Relaxed structures: Fm-3m PbTe(100) on P42/mnm MgTa2O6(100)

2 cells of PbTe(100) on 1 of MgTa2O6(100), with [011] along [010]; the film is strained by +2.3% and −0.3% in the plane and +0.1% along its normal. The learned potential PET-MAD placed the film on the substrate, for up to three pairs of terminations. DFT then relaxed up to 6 Å on each side of the interface, with the rest of the substrate held and the rest of the film rigid, and the same atoms of each slab alone.

The interface (8 Mg, 48 O, 14 Pb, 16 Ta and 14 Te atoms), relaxed in r2SCAN+rVV10:
100
Lattice="4.7057 0 0 0 9.1756 0 0 0 53.76" pbc="T T F"
O 2.829 2.908 6.619
O 2.824 6.266 6.615
O 3.132 0 6.752
Mg 2.354 4.588 7.594
Ta 2.459 1.528 7.723
Ta 2.459 7.645 7.721
O 1.206 9.173 8.339
O 1.237 2.949 8.578
O 1.24 6.227 8.583
O 3.691 1.589 9.133
O 3.692 7.586 9.13
O 3.742 4.588 9.165
Mg 0.037 -0.001 10.009
Ta 0.013 3.071 10.041
Ta 0.014 6.106 10.042
O 0.9 4.588 10.93
O 0.942 1.605 10.974
O 0.941 7.571 10.975
O 3.284 2.977 11.449
O 3.283 6.199 11.449
O 3.244 0 11.497
Ta 2.353 1.539 12.394
Mg 2.353 4.588 12.394
Ta 2.353 7.637 12.394
O 1.456 0 13.291
O 1.403 2.984 13.344
O 1.403 6.192 13.344
O 3.756 1.604 13.797
O 3.809 4.588 13.85
O 3.756 7.571 13.797
Mg 0 0 14.747
Ta 0 3.049 14.747
Ta 0 6.127 14.747
O 0.897 4.588 15.644
O 0.95 1.604 15.697
O 0.95 7.571 15.697
O 3.303 2.984 16.15
O 3.303 6.192 16.15
O 3.25 0 16.203
Ta 2.353 1.539 17.1
Mg 2.353 4.588 17.1
Ta 2.353 7.637 17.1
O 1.456 0 17.997
O 1.403 2.984 18.05
O 1.403 6.192 18.05
O 3.756 1.604 18.502
O 3.756 7.571 18.502
O 3.809 4.588 18.556
Mg 0 0 19.453
Ta 0 3.049 19.453
Ta 0 6.127 19.453
O 0.903 4.588 20.334
O 0.952 1.606 20.384
O 0.952 7.569 20.385
O 3.264 0 20.944
O 3.316 2.967 20.887
O 3.316 6.208 20.887
Ta 2.352 1.511 21.821
Mg 2.373 4.588 21.802
Ta 2.352 7.664 21.822
O 1.367 0 22.677
O 1.288 2.999 22.653
O 1.287 6.177 22.654
O 3.551 1.632 23.328
O 3.551 7.543 23.329
O 3.567 4.588 23.444
Ta 0.083 3.071 24.082
Ta 0.082 6.104 24.085
Mg 4.652 0 24.376
O 0.901 4.587 24.936
O 0.638 1.72 25.183
O 0.638 7.457 25.184
Te 3.32 4.594 27.417
Te 3.294 0.005 27.485
Pb 1.065 2.273 27.698
Pb 1.065 6.912 27.7
Pb 3.358 0.005 30.75
Pb 3.365 4.593 30.704
Te 0.96 2.298 30.835
Te 0.96 6.888 30.836
Te 3.316 0.006 34.035
Pb 0.963 2.3 34.035
Te 3.316 4.593 34.035
Pb 0.963 6.887 34.035
Pb 3.316 0.006 37.292
Te 0.963 2.3 37.292
Pb 3.316 4.593 37.292
Te 0.963 6.887 37.292
Te 3.316 0.006 40.549
Pb 0.963 2.3 40.549
Te 3.316 4.593 40.549
Pb 0.963 6.887 40.549
Te 0.963 2.293 43.846
Te 0.963 6.881 43.846
Pb 3.322 0.007 43.943
Pb 3.322 4.595 43.943
Pb 0.956 2.315 46.911
Pb 0.956 6.903 46.911
Te 3.311 0.009 47.057
Te 3.311 4.597 47.057

The strained slab of Fm-3m PbTe(100) alone (14 Pb and 14 Te atoms), relaxed in r2SCAN+rVV10:
28
Lattice="4.7057 0 0 0 9.1756 0 0 0 33.6" pbc="T T F"
Te 3.317 -0.001 7.056
Te 3.317 4.587 7.056
Pb 0.833 2.307 7.216
Pb 0.833 6.895 7.216
Pb 3.296 0.002 10.167
Pb 3.296 4.589 10.166
Te 0.975 2.292 10.261
Te 0.975 6.88 10.261
Pb 0.933 2.293 13.54
Te 3.285 4.587 13.54
Pb 0.933 6.881 13.54
Te 3.285 9.175 13.54
Te 0.933 2.293 16.797
Pb 3.285 4.587 16.797
Te 0.933 6.881 16.797
Pb 3.285 9.175 16.797
Pb 0.933 2.293 20.053
Te 3.285 4.587 20.053
Pb 0.933 6.881 20.053
Te 3.285 9.175 20.053
Pb 3.291 0 23.448
Te 0.932 2.287 23.351
Pb 3.291 4.588 23.448
Te 0.932 6.875 23.351
Pb 0.925 2.309 26.416
Pb 0.925 6.897 26.416
Te 3.28 0.002 26.562
Te 3.28 4.59 26.562
